Relaxed structures from a DFT study of a free-standing 0.42 nm thick (110) film of Pt (Fm-3m); 3 atomic layers

They can include metastable forms, forms that only their symmetry keeps from distorting, and reference structures, such as a clean host or a free molecule. Many lattices were held, and may come from another functional.

A film (3 Pt atoms), relaxed in PBEsol:
3
Lattice="2.7698 0 0 0 3.9171 0 0 0 17.8" pbc="T T F"
Pt 0 0 7.605
Pt 1.385 1.959 8.9
Pt 0 0 10.195

A film (3 Pt atoms, net moment 1.2 μB), relaxed in PBEsol:
3
Lattice="2.7698 0 0 0 3.9171 0 0 0 17.8" pbc="T T F"
Pt 0 0 7.612
Pt 1.385 1.959 8.9
Pt 0 0 10.188
